Relaxed structures: F-43m InP(111)A on R-3m Bi2Te2Se(0001)

4 cells of InP(111)A on 4 of Bi2Te2Se(0001), with [1-10] along [1-210]; the film is strained by +3.5% and +3.5% in the plane and −1.9% along its normal. The learned potential PET-MAD placed the film on the substrate, for up to three pairs of terminations. DFT then relaxed up to 6 Å on each side of the interface, with the rest of the substrate held and the rest of the film rigid, and the same atoms of each slab alone.

The interface (24 Bi, 28 In, 28 P, 12 Se and 24 Te atoms), relaxed in r2SCAN+rVV10:
116
Lattice="8.6126 0 0 -4.3063 7.4588 0 0 0 67.2" pbc="T T F"
Te 0.008 0.005 7.43
Te 4.315 0.005 7.43
Te -2.145 3.734 7.43
Te 2.162 3.734 7.43
Bi 2.159 1.248 9.185
Bi 6.466 1.248 9.185
Bi 0.006 4.977 9.185
Bi 4.313 4.977 9.185
Se 0.005 2.49 11.036
Se 4.311 2.49 11.036
Se -2.148 6.219 11.036
Se 2.158 6.219 11.036
Bi 0 0 12.872
Bi 4.306 0 12.872
Bi -2.153 3.729 12.872
Bi 2.153 3.729 12.872
Te 2.153 1.243 14.631
Te 6.46 1.243 14.631
Te 0 4.973 14.631
Te 4.306 4.973 14.631
Te 0 2.486 17.735
Te 4.306 2.486 17.735
Te -2.153 6.216 17.735
Te 2.153 6.216 17.735
Bi 0 0 19.494
Bi 4.306 0 19.494
Bi -2.153 3.729 19.494
Bi 2.153 3.729 19.494
Se 2.153 1.243 21.34
Se 6.46 1.243 21.34
Se 0 4.973 21.34
Se 4.306 4.973 21.34
Bi 0 2.486 23.187
Bi 4.306 2.486 23.187
Bi -2.153 6.216 23.187
Bi 2.153 6.216 23.187
Te 0 0 24.946
Te 4.306 0 24.946
Te -2.153 3.729 24.946
Te 2.153 3.729 24.946
Te 2.153 1.243 28.05
Te 6.46 1.243 28.05
Te 0 4.973 28.05
Te 4.306 4.973 28.05
Bi 0 2.486 29.809
Bi 4.306 2.486 29.809
Bi -2.153 6.216 29.809
Bi 2.153 6.216 29.809
Se 6.457 3.731 31.64
Se 4.304 0.001 31.66
Se 8.607 0.003 31.656
Se 2.148 3.733 31.656
Bi 2.152 1.241 33.452
Bi 6.458 1.175 33.506
Bi 0.058 5.005 33.506
Bi 4.249 5.003 33.504
Te -0.007 2.49 35.2
Te 4.299 2.489 35.201
Te -2.159 6.219 35.202
Te 2.15 6.217 35.373
In 0.125 2.432 38.345
In 4.138 2.426 38.347
In -2.169 6.42 38.347
P 2.128 3.971 38.499
P 0.182 7.373 38.499
P 4.1 7.387 38.501
P 6.436 3.762 38.56
In 4.303 0.021 41.075
In 8.573 0.024 41.078
In 2.13 3.781 41.077
In 6.436 3.763 41.154
P 2.133 1.275 41.885
P 6.437 1.273 41.9
P -0.02 5.006 41.9
P 4.28 5.007 41.899
In 2.119 1.282 44.451
In 6.425 1.282 44.451
In -0.034 5.012 44.451
In 4.272 5.012 44.451
P -0.032 2.524 45.23
P 4.274 2.524 45.23
P -2.186 6.254 45.23
P 2.121 6.254 45.23
In -0.034 2.526 47.784
In 4.272 2.526 47.784
In -2.187 6.255 47.784
In 2.119 6.255 47.784
P 4.274 0.038 48.563
P 8.58 0.038 48.563
P 2.121 3.768 48.563
P 6.427 3.768 48.563
In 4.272 0.039 51.117
In 8.579 0.039 51.117
In 2.119 3.769 51.117
In 6.426 3.769 51.117
P 2.121 1.281 51.896
P 6.427 1.281 51.896
P -0.032 5.011 51.896
P 4.274 5.011 51.896
In 2.119 1.282 54.45
In 6.425 1.282 54.45
In -0.034 5.012 54.45
In 4.272 5.012 54.45
P -0.038 2.528 55.146
P 4.278 2.528 55.139
P -2.186 6.249 55.143
P 2.121 6.255 55.412
In -0.19 2.62 57.68
In 4.42 2.62 57.674
In -2.193 6.083 57.678
In 2.11 6.261 58.091
P 0.093 0.122 58.549
P 4.133 0.12 58.554
P 2.117 3.62 58.555
P 6.422 3.772 58.739
In 2.112 1.283 59.791

The strained slab of F-43m InP(111)A alone (28 In and 28 P atoms), relaxed in r2SCAN+rVV10:
56
Lattice="8.6126 0 0 -4.3063 7.4588 0 0 0 34.56" pbc="T T F"
In 0.15 2.423 6.596
In 4.141 2.418 6.595
In -2.156 6.427 6.595
P -2.162 3.758 6.718
P 2.141 3.968 6.666
P 0.191 7.372 6.664
P 4.114 7.386 6.664
In 4.311 0.021 9.25
In 8.589 0.021 9.251
In -2.163 3.758 9.327
In 2.143 3.774 9.252
P 2.145 1.271 10.074
P 6.451 1.267 10.076
P -0.006 5.003 10.076
P 4.293 5.003 10.075
In 2.134 1.276 12.63
In 6.441 1.276 12.63
In -0.019 5.006 12.63
In 4.287 5.006 12.63
P -0.017 2.518 13.409
P 4.289 2.518 13.409
P -2.17 6.248 13.409
P 2.136 6.248 13.409
In -0.019 2.519 15.963
In 4.287 2.519 15.963
In -2.172 6.249 15.963
In 2.134 6.249 15.963
P -0.017 0.032 16.742
P 4.289 0.032 16.742
P -2.17 3.762 16.742
P 2.136 3.762 16.742
In -0.019 0.033 19.296
In 4.287 0.033 19.296
In -2.172 3.763 19.296
In 2.134 3.763 19.296
P 2.136 1.275 20.075
P 6.442 1.275 20.075
P -0.017 5.005 20.075
P 4.289 5.005 20.075
In 2.134 1.276 22.629
In 6.441 1.276 22.629
In -0.019 5.006 22.629
In 4.287 5.006 22.629
P -0.023 2.522 23.325
P 4.293 2.522 23.318
P -2.171 6.243 23.322
P 2.136 6.249 23.591
In -0.175 2.614 25.859
In 4.435 2.614 25.853
In -2.178 6.077 25.857
In 2.125 6.255 26.27
P 0.108 0.116 26.728
P 4.148 0.114 26.733
P 2.132 3.614 26.734
P 6.437 3.766 26.918
In 2.127 1.277 27.97

The interface (24 Bi, 28 In, 28 P, 12 Se and 24 Te atoms), relaxed in r2SCAN+rVV10:
116
Lattice="8.6126 0 0 -4.3063 7.4588 0 0 0 64.8" pbc="T T F"
Te 0.008 0.005 6.592
Te 4.315 0.005 6.592
Te -2.145 3.734 6.592
Te 2.162 3.734 6.592
Bi 2.159 1.248 8.347
Bi 6.466 1.248 8.347
Bi 0.006 4.977 8.347
Bi 4.313 4.977 8.347
Se 0.005 2.49 10.198
Se 4.311 2.49 10.198
Se -2.148 6.219 10.198
Se 2.158 6.219 10.198
Bi 0 0 12.035
Bi 4.306 0 12.035
Bi -2.153 3.729 12.035
Bi 2.153 3.729 12.035
Te 2.153 1.243 13.793
Te 6.46 1.243 13.793
Te 0 4.973 13.793
Te 4.306 4.973 13.793
Te 0 2.486 16.898
Te 4.306 2.486 16.898
Te -2.153 6.216 16.898
Te 2.153 6.216 16.898
Bi 0 0 18.657
Bi 4.306 0 18.657
Bi -2.153 3.729 18.657
Bi 2.153 3.729 18.657
Se 2.153 1.243 20.503
Se 6.46 1.243 20.503
Se 0 4.973 20.503
Se 4.306 4.973 20.503
Bi 0 2.486 22.35
Bi 4.306 2.486 22.35
Bi -2.153 6.216 22.35
Bi 2.153 6.216 22.35
Te 0 0 24.108
Te 4.306 0 24.108
Te -2.153 3.729 24.108
Te 2.153 3.729 24.108
Te 2.153 1.243 27.213
Te 6.46 1.243 27.213
Te 0 4.973 27.213
Te 4.306 4.973 27.213
Bi 0 2.486 28.971
Bi 4.306 2.486 28.971
Bi -2.153 6.216 28.971
Bi 2.153 6.216 28.971
Se 4.345 0.002 30.77
Se 6.478 3.695 30.771
Se -4.265 7.435 30.824
Se 2.158 3.727 30.909
Bi 0.057 4.94 32.494
Bi 6.4 1.278 32.622
Bi 2.072 1.194 32.836
Bi 4.309 5.068 32.836
Te -0.011 2.575 34.377
Te 2.073 6.181 34.377
Te 4.285 2.498 34.558
P -3.301 6.879 34.683
Te -1.237 5.69 35.245
In 2.447 3.563 36.839
In -3.941 7.251 37.275
In -1.814 3.673 37.466
In 0.222 7.201 37.465
P 6.771 1.068 37.913
P 2.448 1.124 38.036
P 4.561 4.782 38.036
P 0.429 4.73 38.183
In 6.82 1.04 40.549
In 2.51 1.047 40.596
In 4.659 4.769 40.596
In 0.374 4.761 40.699
P 0.361 2.283 41.388
P 4.667 2.283 41.388
P -1.793 6.012 41.388
P 2.514 6.012 41.388
In 0.359 2.284 43.942
In 4.665 2.284 43.942
In -1.794 6.013 43.942
In 2.512 6.013 43.942
P -1.793 3.526 44.721
P 2.514 3.526 44.721
P -3.946 7.255 44.721
P 0.361 7.255 44.721
In -1.794 3.527 47.275
In 2.512 3.527 47.275
In -3.947 7.256 47.275
In 0.359 7.256 47.275
P 2.514 1.04 48.054
P 6.82 1.04 48.054
P 0.361 4.769 48.054
P 4.667 4.769 48.054
In 2.512 1.041 50.608
In 6.818 1.041 50.608
In 0.359 4.77 50.608
In 4.665 4.77 50.608
P 0.361 2.283 51.387
P 4.667 2.283 51.387
P -1.793 6.012 51.387
P 2.514 6.012 51.387
In 0.368 2.301 53.949
In 4.639 2.301 53.949
In -1.802 6.021 53.922
In 2.503 6.002 53.95
P -1.803 3.507 54.724
P 2.505 3.535 54.696
P -3.978 7.274 54.726
P 0.373 7.277 54.727
In -1.808 4.036 57.223
In -3.51 7.005 57.224
In -0.094 7.013 57.225
In 2.498 3.542 57.263
P 2.501 1.09 58.26
P 0.376 4.759 58.263
P 4.624 4.759 58.266

The strained slab of F-43m InP(111)A alone (28 In and 28 P atoms), relaxed in r2SCAN+rVV10:
56
Lattice="8.6126 0 0 -4.3063 7.4588 0 0 0 35.84" pbc="T T F"
P 0.491 2.212 6.52
In 0.485 0.014 8.06
In -1.409 3.31 8.057
In 2.391 3.315 8.06
P 4.798 4.698 8.581
In 0.48 7.193 8.996
P 6.926 0.96 9.145
P 0.488 4.727 9.143
P 2.651 0.965 9.155
In 4.79 4.703 11.319
In 2.646 0.967 11.687
In 6.936 0.968 11.681
In 0.484 4.711 11.68
P 0.485 2.216 12.375
P 4.791 2.216 12.375
P -1.669 5.945 12.375
P 2.638 5.945 12.375
In 0.483 2.217 14.928
In 4.789 2.217 14.928
In -1.67 5.946 14.928
In 2.636 5.946 14.928
P -1.669 3.459 15.708
P 2.638 3.459 15.708
P -3.822 7.188 15.708
P 0.484 7.188 15.708
In -1.67 3.46 18.261
In 2.636 3.46 18.261
In -3.823 7.189 18.261
In 0.483 7.189 18.261
P 2.638 0.973 19.041
P 6.944 0.973 19.041
P 0.484 4.702 19.041
P 4.791 4.702 19.041
In 2.636 0.974 21.594
In 6.942 0.974 21.594
In 0.483 4.703 21.594
In 4.789 4.703 21.594
P 0.485 2.216 22.374
P 4.791 2.216 22.374
P -1.669 5.945 22.374
P 2.638 5.945 22.374
In 0.492 2.234 24.936
In 4.763 2.234 24.935
In 2.627 5.935 24.936
In -1.678 5.954 24.908
P -1.679 3.44 25.71
P 2.629 3.467 25.682
P -3.854 7.207 25.712
P 0.497 7.21 25.713
In 2.622 3.475 28.249
In -1.684 3.969 28.209
In -3.386 6.938 28.21
In 0.03 6.945 28.211
P 2.625 1.023 29.246
P 0.5 4.692 29.249
P 4.748 4.691 29.252
